Relaxed surfaces of BeSiAl2N4 (I-42m)

Miller indices refer to the conventional cell with roughly a = 4.2 Å, c = 8.3 Å. A slab's termination, or an adsorbate's site, needn't be the most stable one. Unless it was free, the lattice is the bulk crystal's, which may come from another functional.

A (110) slab (8 Al, 4 Be, 16 N and 4 Si atoms), relaxed in r2SCAN with the first 16 atoms held:
32
Lattice="5.1711 0 0 -1.7267 4.8743 0 0 0 24.4037" pbc="T T F"
Si 0 0 9.944
N 0.032 1.757 9.944
Be 1.722 2.437 9.944
N 1.799 4.258 9.944
Al 2.586 0 11.436
Al -0.863 2.437 11.436
N -0.92 4.304 11.397
N 2.529 1.867 11.475
Be 0 0 12.928
N 0.077 1.82 12.928
Si 1.722 2.437 12.928
N 1.754 4.194 12.928
Al 2.586 0 14.421
N 2.529 1.867 14.382
Al -0.863 2.437 14.421
N -0.92 4.304 14.459
N 0.138 1.734 6.973
N 1.856 4.165 6.973
Be 5.031 0.099 7.217
Si 1.571 2.544 7.208
N 2.572 1.837 8.409
Al -0.852 2.435 8.388
Al 0.864 4.865 8.388
N -0.906 4.294 8.496
Si -0.001 0 15.934
N 0.037 1.757 15.951
Be 1.717 2.441 16.008
N 1.801 4.253 15.951
Al 2.457 0.14 17.26
Al 4.133 2.512 17.26
N -0.891 4.284 17.326
N 2.512 1.879 17.454

A (102) slab (14 Al, 7 Be, 28 N and 7 Si atoms), relaxed in r2SCAN:
56
Lattice="4.2203 0 0 0 11.9408 0 0 0 23.0106" pbc="T T F"
N 3.292 1.412 7.015
N 3.191 4.527 7.017
N 3.328 7.399 7.037
N 3.153 10.515 7.108
Al 4.078 2.966 7.16
Al 4.093 9.029 7.199
Si 4.027 5.908 7.292
Be 4.003 11.938 7.264
Al 2.134 1.479 8.418
N 1.079 5.921 8.449
Be 2.102 4.435 8.507
Al 2.12 7.476 8.495
N 1.126 9.024 8.524
Si 2.133 10.477 8.474
N 1.089 11.867 8.49
N 1.069 3.036 8.574
N 3.155 10.417 9.95
Al 0.012 0.017 10.015
N 3.188 1.567 10.04
Si 0.018 2.967 10.012
N 3.218 4.413 9.982
Be 0.001 8.979 10.027
Al 0.021 5.963 10.053
N 3.153 7.485 10.073
N 1.042 2.958 11.434
Be 2.139 1.496 11.505
Al 2.132 4.461 11.511
N 1.109 6.04 11.547
Si 2.131 7.466 11.505
N 1.109 8.892 11.464
Al 2.132 10.471 11.5
N 1.042 0.033 11.577
N 3.153 7.447 12.938
Si 0.018 0.025 12.999
N 3.188 1.424 12.971
Al 0.012 2.974 12.996
Be 0.001 5.953 12.984
Al 0.021 8.969 12.958
N 3.218 10.519 13.029
N 3.155 4.515 13.061
N 1.069 11.896 14.437
N 1.089 3.064 14.52
Si 2.133 4.455 14.537
N 1.126 5.908 14.487
Al 2.12 7.456 14.516
Be 2.102 10.497 14.503
Al 2.134 1.512 14.592
N 1.079 9.01 14.562
Be 4.003 2.993 15.747
Si 4.027 9.024 15.719
Al 4.093 5.903 15.812
Al 4.078 0.025 15.851
N 3.153 4.417 15.903
N 3.292 1.579 15.996
N 3.328 7.533 15.974
N 3.191 10.405 15.993

A (101) slab (12 Al, 6 Be, 24 N and 6 Si atoms), relaxed in r2SCAN with the first 18 atoms held:
48
Lattice="5.1711 0 0 -1.7267 7.7059 0 0 0 25.2458" pbc="T T F"
Be 3.449 0.77 10.735
Be 0 4.623 10.735
N 2.642 2.316 11.262
N -0.807 6.169 11.262
Al 0.863 1.925 11.679
Al 2.586 5.778 11.679
N -0.077 3.471 12.145
N 1.645 7.324 12.145
Si 3.449 3.081 12.623
Si 0 6.934 12.623
N 0.92 0.714 13.101
N 2.642 4.567 13.101
Al 4.312 0.384 13.567
Al 0.863 4.237 13.567
N 3.417 1.97 13.984
N -0.032 5.823 13.984
Be 1.727 1.54 14.511
Be 3.449 5.392 14.511
N 0.876 5.762 7.397
Be 3.111 7.673 7.417
N 4.416 1.429 7.462
Al -0.64 5.106 7.97
Al 2.73 1.209 8.06
N 1.653 2.567 8.405
N 3.363 6.482 8.4
Si 0.031 2.267 8.786
Si 1.652 6.145 8.818
N -0.816 3.763 9.219
N 0.935 7.666 9.403
Al 2.566 3.455 9.744
Al -0.846 7.343 9.829
N -0.058 1.193 10.218
N 1.674 5.034 10.198
N 0.925 3.066 15.037
N 2.642 6.905 15.032
Al 0.85 6.607 15.435
Al 4.328 2.643 15.487
N 3.398 4.246 15.84
N 1.604 0.376 16.037
Si 1.758 3.801 16.408
Si 3.386 7.681 16.468
N 4.249 1.374 16.828
N 0.863 5.322 16.856
Al -0.909 5.067 17.208
Al 2.518 1.448 17.277
N 1.906 2.999 17.849
Be 1.969 5.833 17.845
N 3.34 6.503 17.788

A (111) slab (16 Al, 8 Be, 32 N and 8 Si atoms), relaxed in r2SCAN with the first 24 atoms held:
64
Lattice="5.9684 0 0 -2.9842 8.9579 0 0 0 25.1016" pbc="T T F"
N -1.453 8.027 10.486
N 1.453 8.027 10.486
Be 0 0 10.815
Si 2.984 0 10.815
N 2.984 5.423 11.107
N 0 5.397 11.181
Al -1.492 6.47 11.518
Al 1.492 6.47 11.518
N 1.453 3.05 11.893
N 4.515 3.05 11.893
Si 0 3.982 12.222
Be 2.984 3.982 12.222
N 2.984 0.447 12.514
N 0 0.421 12.587
Al 1.492 1.494 12.925
Al 4.476 1.494 12.925
N -1.531 7.032 13.3
N 1.531 7.032 13.3
Be 0 7.964 13.629
Si 2.984 7.964 13.629
N 0 4.429 13.921
N 2.984 4.403 13.994
Al -1.492 5.476 14.332
Al 1.492 5.476 14.332
N 0 2.528 7.024
Al 1.615 3.315 7.333
Al 4.353 3.315 7.333
N 1.491 0.198 7.772
N 4.477 0.198 7.772
Si 0 1.04 7.966
Be 2.984 0.726 8.202
N 2.984 6.417 8.406
N 0 6.464 8.596
Al -1.525 7.477 8.6
Al 1.525 7.477 8.6
N 1.545 4.05 9.039
N 4.424 4.05 9.039
Be 0 4.995 9.381
Si 2.984 5.028 9.377
N 0 1.453 9.73
N 2.984 1.441 9.817
Al 1.477 2.502 10.111
Al 4.491 2.502 10.111
N 1.555 2.039 14.75
N 4.414 2.039 14.75
Be 0 2.97 15.006
Si 2.984 3.027 15.089
N 2.984 8.444 15.333
N 0 8.319 15.636
Al 1.52 0.463 15.865
Al 4.448 0.463 15.865
N -1.563 6.096 16.045
N 1.563 6.096 16.045
Be 2.984 6.929 16.026
Si 0 6.787 16.562
N 0 3.438 16.74
N 2.984 3.599 16.906
Al -1.364 4.642 17.205
Al 1.364 4.642 17.205
Si 0 1.931 17.52
N 1.494 1.206 17.58
N 4.474 1.206 17.58
Be 2.984 1.989 17.593
N 0 5.752 18.005

A (110) slab (16 Al, 8 Be, 32 N and 8 Si atoms), relaxed in r2SCAN:
64
Lattice="5.9684 0 0 0 8.4462 0 0 0 25.8568" pbc="T T F"
N 1.502 0.841 7.012
N 4.466 0.841 7.012
Si 2.984 0.104 7.088
Be 0 0.192 7.216
N 2.984 6.909 7.641
Al 1.468 2.244 8.278
Al 4.501 2.244 8.278
Al 1.488 6.285 8.449
Al 4.481 6.285 8.449
N 2.984 3.214 8.547
N 0 3.277 8.495
N 0 7.374 8.453
N 1.473 0.957 9.92
N 4.495 0.957 9.92
Be 0 4.181 9.855
Si 2.984 4.192 9.913
N 1.559 5.244 9.929
N 4.409 5.244 9.929
Si 0 0.005 9.96
Be 2.984 0.233 10.257
Al 1.482 2.143 11.403
Al 4.487 2.143 11.403
N 2.984 3.258 11.419
Al 1.495 6.351 11.438
Al 4.473 6.351 11.438
N 0 7.457 11.394
N 0 3.258 11.476
N 2.984 7.495 11.489
Be 0 0.011 12.936
N 1.527 1.015 12.924
N 4.442 1.015 12.924
Be 2.984 4.234 12.921
Si 0 4.256 12.896
N 1.457 5.238 12.933
N 4.511 5.238 12.933
Si 2.984 0.033 12.961
Al 1.489 2.128 14.419
Al 4.48 2.128 14.419
N 0 3.272 14.368
N 0 7.481 14.438
N 2.984 7.481 14.381
N 2.984 3.234 14.462
Al 1.503 6.366 14.454
Al 4.466 6.366 14.454
Be 0 4.456 15.6
N 1.425 1.02 15.928
N 4.543 1.02 15.928
Si 2.984 4.228 15.897
N 1.511 5.18 15.937
N 4.458 5.18 15.937
Si 0 8.416 15.944
Be 2.984 8.404 16.002
N 0 7.437 17.31
Al 1.497 2.062 17.408
Al 4.472 2.062 17.408
N 2.984 3.151 17.403
N 2.984 7.501 17.362
Al 1.517 6.467 17.578
Al 4.452 6.467 17.578
N 0 2.686 18.216
Be 2.984 4.415 18.641
Si 0 4.327 18.769
N 1.482 5.064 18.845
N 4.487 5.064 18.845
